Relaxed structures: I4/m Ti4O5(001) on P41212 TeO2(101)

2 cells of Ti4O5(001) on 2 of TeO2(101), with [1-10] along [10-1]; the film is strained by +2.5% and −3.7% in the plane and +0.8% along its normal. The learned potential PET-MAD placed the film on the substrate, for up to three pairs of terminations. DFT then relaxed up to 6 Å on each side of the interface, with the rest of the substrate held and the rest of the film rigid, and the same atoms of each slab alone.

The interface (140 O, 40 Te and 48 Ti atoms), relaxed in r2SCAN+rVV10:
228
Lattice="0 8.9761 0 -9.5518 0 0 0 0 44.8" pbc="T T F"
O -5.684 0.232 6.585
O -0.908 0.232 6.585
Te -4.819 7.467 6.686
Te -0.043 7.467 6.686
O -8.831 5.413 6.828
O -4.055 5.413 6.828
O -5.524 2.971 7.086
O -0.748 2.971 7.086
Te -6.876 1.696 7.415
Te -2.1 1.696 7.415
O -6.179 6.709 7.765
O -1.404 6.709 7.765
O -8.517 8.15 8.174
O -3.741 8.15 8.174
Te -9.382 4.393 8.31
Te -4.606 4.393 8.31
O -7.988 3.124 8.566
O -3.212 3.124 8.566
O -6.44 1.051 9.153
O -1.664 1.051 9.153
Te -7.28 7.318 9.448
Te -2.504 7.318 9.448
O -7.931 5.573 9.457
O -3.155 5.573 9.457
Te -4.866 1.395 10.597
Te -0.091 1.395 10.597
O -5.422 3.183 10.809
O -0.646 3.183 10.809
O -8.893 7.744 10.758
O -4.117 7.744 10.758
O -5.924 5.796 11.316
O -1.148 5.796 11.316
Te -7.055 4.29 11.618
Te -2.279 4.29 11.618
O -6.008 0.507 11.821
O -1.233 0.507 11.821
O -8.396 1.86 12.241
O -3.62 1.86 12.241
Te -9.443 7.053 12.444
Te -4.667 7.053 12.444
O -8.319 5.567 12.731
O -3.543 5.567 12.731
O -6.507 3.693 13.32
O -1.731 3.693 13.32
O -7.82 8.14 13.255
O -3.044 8.14 13.255
Te -7.273 0.957 13.455
Te -2.497 0.957 13.455
Te -4.885 3.952 14.651
Te -0.109 3.952 14.651
O -8.895 1.215 14.786
O -4.119 1.215 14.786
O -5.432 5.744 14.851
O -0.656 5.744 14.851
O -5.931 8.317 15.375
O -1.155 8.317 15.375
Te -7.055 6.831 15.662
Te -2.279 6.831 15.662
O -6.008 3.049 15.865
O -1.233 3.049 15.865
O -8.396 4.401 16.285
O -3.62 4.401 16.285
Te -9.443 0.618 16.488
Te -4.667 0.618 16.488
O -8.319 8.109 16.775
O -3.543 8.109 16.775
O -7.82 1.705 17.298
O -3.044 1.705 17.298
O -6.507 6.234 17.364
O -1.731 6.234 17.364
Te -7.273 3.498 17.499
Te -2.497 3.498 17.499
Te -4.885 6.493 18.695
Te -0.109 6.493 18.695
O -8.895 3.756 18.83
O -4.119 3.756 18.83
O -5.432 8.285 18.895
O -0.656 8.285 18.895
O -5.931 1.882 19.418
O -1.155 1.882 19.418
Te -7.055 0.396 19.706
Te -2.279 0.396 19.706
O -6.008 5.59 19.909
O -1.233 5.59 19.909
O -8.396 6.942 20.328
O -3.62 6.942 20.328
Te -4.691 3.177 20.53
Te -9.404 3.181 20.565
O -8.32 1.68 20.891
O -3.553 1.675 20.865
O -3.038 4.223 21.329
O -7.834 4.286 21.408
O -6.491 8.693 21.368
O -1.792 8.704 21.412
Te -2.47 6.008 21.531
Te -7.29 6.094 21.568
Te -4.557 0.149 22.714
O -5.49 1.86 22.774
Te -0.393 0.021 22.866
O -0.979 1.907 22.879
O -8.911 6.481 22.921
O -3.957 6.348 22.971
O -1.093 4.393 23.745
Te -2.418 2.8 23.844
O -1.658 7.844 23.819
O -3.268 0.984 23.902
O -5.299 4.203 23.863
Te -6.619 2.579 24.195
O -5.472 8.414 24.203
Te -9.002 5.173 24.416
Te -4.713 5.838 24.61
O -0.014 0.471 24.826
Te -7.458 8.899 24.76
O -3.268 4.942 25.622
O -5.375 2.142 25.659
O -1.968 2.408 25.66
O -8.428 3.108 25.758
O -6.956 6.344 25.813
Te -1.488 8.239 25.752
O -3.49 7.651 25.869
Ti -0.312 6.043 27.299
Ti -5.092 1.575 27.36
Ti -8.768 3.287 27.407
Ti -3.018 4.936 27.421
Ti -2.007 2.378 27.473
O -1.103 4.2 27.51
Ti -6.803 6.717 27.457
Ti -4.104 7.848 27.542
O -5.909 8.632 27.555
Ti -7.8 0.457 27.749
O -8.71 7.633 27.72
O -3.276 0.678 27.81
O -0.088 1.511 27.783
O -3.866 3.182 27.825
O -4.89 5.994 27.817
O -6.945 2.33 27.871
O -8.03 5.086 27.882
O -2.146 6.707 27.89
O -7.699 0.549 29.727
O -4.938 1.483 29.709
O -2.061 2.287 29.662
O -3.096 5.092 29.715
O -6.97 6.816 29.724
O -3.963 7.668 29.74
Ti -0.163 1.306 29.792
Ti -6.786 2.399 29.848
O -8.725 3.125 29.791
O -5.87 4.137 29.839
Ti -7.778 4.913 29.841
O -0.127 5.92 29.79
Ti -8.851 7.827 29.785
O -1.205 8.593 29.772
Ti -3.131 0.53 29.864
Ti -3.909 3.282 29.91
Ti -5.101 5.922 29.868
Ti -1.973 6.776 29.878
Ti -7.892 0.468 31.728
Ti -4.973 1.322 31.829
Ti -2.109 2.454 31.777
O -1.107 4.126 31.837
Ti -2.987 4.89 31.773
O -7.865 5.113 31.823
Ti -0.36 5.92 31.837
Ti -6.735 6.823 31.787
Ti -4.101 7.851 31.849
O -5.981 8.611 31.819
O -2.953 0.577 31.85
O -0.185 1.471 31.897
O -6.881 2.297 31.866
Ti -8.756 3.299 31.915
O -4.876 5.907 31.915
O -2.212 6.853 31.88
O -8.762 7.63 31.893
O -4.086 3.169 31.974
Ti -3.113 0.418 33.806
O -7.802 0.59 33.849
Ti -7.889 4.906 33.806
O -3.026 5.078 33.849
O -2.186 2.277 33.897
Ti -6.924 2.42 33.872
O -5.981 4.122 33.901
O -6.961 6.765 33.897
Ti -2.148 6.908 33.872
O -1.206 8.61 33.901
Ti -0.239 1.324 33.967
O -4.984 1.478 33.959
O -8.898 3.158 34.019
Ti -4.077 3.362 34.011
Ti -5.015 5.813 33.967
O -0.208 5.966 33.959
O -4.122 7.646 34.019
Ti -8.853 7.85 34.011
Ti -7.964 0.408 35.947
O -3.115 0.58 35.878
Ti -3.188 4.896 35.947
O -7.891 5.068 35.878
O -0.318 1.453 36.017
O -7.025 2.292 35.981
Ti -2.262 2.412 36.044
O -4.272 3.179 36.001
O -1.281 4.112 36.006
O -5.094 5.941 36.017
O -2.249 6.78 35.981
Ti -7.038 6.9 36.044
O -9.048 7.667 36.001
O -6.057 8.6 36.006
Ti -5.085 1.314 36.095
Ti -8.921 3.344 36.116
Ti -0.309 5.802 36.095
Ti -4.146 7.832 36.116
Ti -3.37 0.46 37.909
Ti -0.497 1.457 37.933
Ti -6.982 2.322 37.924
Ti -4.061 3.232 37.934
Ti -8.146 4.948 37.909
Ti -5.273 5.945 37.933
Ti -2.206 6.81 37.924
Ti -8.837 7.72 37.934
O -8.11 0.603 38.074
O -3.334 5.091 38.074
O -5.148 1.502 38.198
O -2.31 2.276 38.165
O -8.911 3.088 38.212
O -6.093 4.114 38.201
O -0.372 5.99 38.198
O -7.086 6.764 38.165
O -4.135 7.576 38.212
O -1.317 8.601 38.201

The strained slab of I4/m Ti4O5(001) alone (60 O and 48 Ti atoms), relaxed in r2SCAN+rVV10:
108
Lattice="0 8.9761 0 -9.5518 0 0 0 0 24" pbc="T T F"
O -1.453 4.373 6.614
O -6.23 8.86 6.613
O -3.384 0.901 6.654
O -0.396 1.73 6.738
O -7.279 2.529 6.687
O -4.237 3.389 6.745
O -8.16 5.389 6.655
O -5.172 6.218 6.738
O -2.505 7.017 6.687
O -9.013 7.877 6.745
Ti -5.373 1.705 6.934
Ti -2.274 2.53 6.942
Ti -9.037 3.614 6.93
Ti -0.599 6.195 6.934
Ti -7.05 7.017 6.942
Ti -4.262 8.104 6.93
Ti -8.197 0.698 6.951
Ti -3.421 5.186 6.951
Ti -3.323 0.696 8.713
Ti -8.098 5.183 8.713
Ti -0.528 1.61 8.816
Ti -7.063 2.622 8.752
Ti -4.369 3.586 8.836
Ti -5.304 6.098 8.816
Ti -2.285 7.109 8.752
Ti -9.146 8.074 8.836
O -8.066 0.836 8.914
O -5.199 1.663 8.92
O -2.435 2.585 8.908
O -9.05 3.389 8.93
O -6.239 4.379 8.89
O -3.291 5.324 8.915
O -0.422 6.15 8.92
O -7.211 7.073 8.908
O -4.273 7.877 8.929
O -1.465 8.867 8.89
Ti -8.062 0.644 10.934
O -3.394 0.866 10.855
O -7.238 2.558 10.899
Ti -3.286 5.132 10.935
O -8.171 5.354 10.855
O -2.463 7.046 10.899
Ti -5.389 1.635 11.005
O -0.427 1.689 10.961
Ti -2.333 2.618 10.973
O -4.317 3.386 10.992
O -1.402 4.346 10.959
Ti -0.614 6.123 11.005
O -5.203 6.177 10.961
Ti -7.108 7.105 10.973
O -9.092 7.874 10.992
O -6.178 8.834 10.958
Ti -9.058 3.559 11.088
Ti -4.283 8.048 11.088
Ti -3.403 0.646 12.91
Ti -8.179 5.134 12.91
O -8.092 0.818 12.953
O -2.475 2.506 13.002
Ti -7.213 2.648 12.977
O -6.271 4.35 13.006
O -3.316 5.306 12.953
O -7.251 6.994 13.002
Ti -2.438 7.136 12.977
O -1.495 8.838 13.006
Ti -0.529 1.552 13.072
O -5.274 1.706 13.064
O -9.187 3.386 13.124
Ti -4.367 3.59 13.116
Ti -5.305 6.041 13.072
O -0.498 6.194 13.064
O -4.411 7.875 13.124
Ti -9.143 8.078 13.116
O -3.404 0.808 14.982
O -8.18 5.296 14.982
Ti -8.253 0.636 15.052
O -0.607 1.681 15.121
O -7.315 2.52 15.086
Ti -2.551 2.64 15.149
O -4.562 3.407 15.105
O -1.571 4.34 15.11
Ti -3.478 5.124 15.052
O -5.383 6.169 15.121
O -2.539 7.008 15.086
Ti -7.327 7.128 15.149
O -9.338 7.895 15.105
O -6.347 8.828 15.11
Ti -5.374 1.542 15.199
Ti -9.211 3.572 15.221
Ti -0.598 6.03 15.199
Ti -4.435 8.06 15.221
Ti -3.659 0.688 17.014
Ti -0.787 1.685 17.038
Ti -7.272 2.55 17.029
Ti -4.351 3.46 17.039
Ti -8.435 5.176 17.014
Ti -5.563 6.173 17.038
Ti -2.496 7.038 17.029
Ti -9.126 7.948 17.039
O -8.4 0.831 17.178
O -3.624 5.319 17.178
O -5.438 1.73 17.302
O -2.599 2.504 17.27
O -9.201 3.316 17.317
O -6.383 4.342 17.306
O -0.662 6.218 17.302
O -7.375 6.992 17.27
O -4.425 7.804 17.317
O -1.607 8.83 17.306
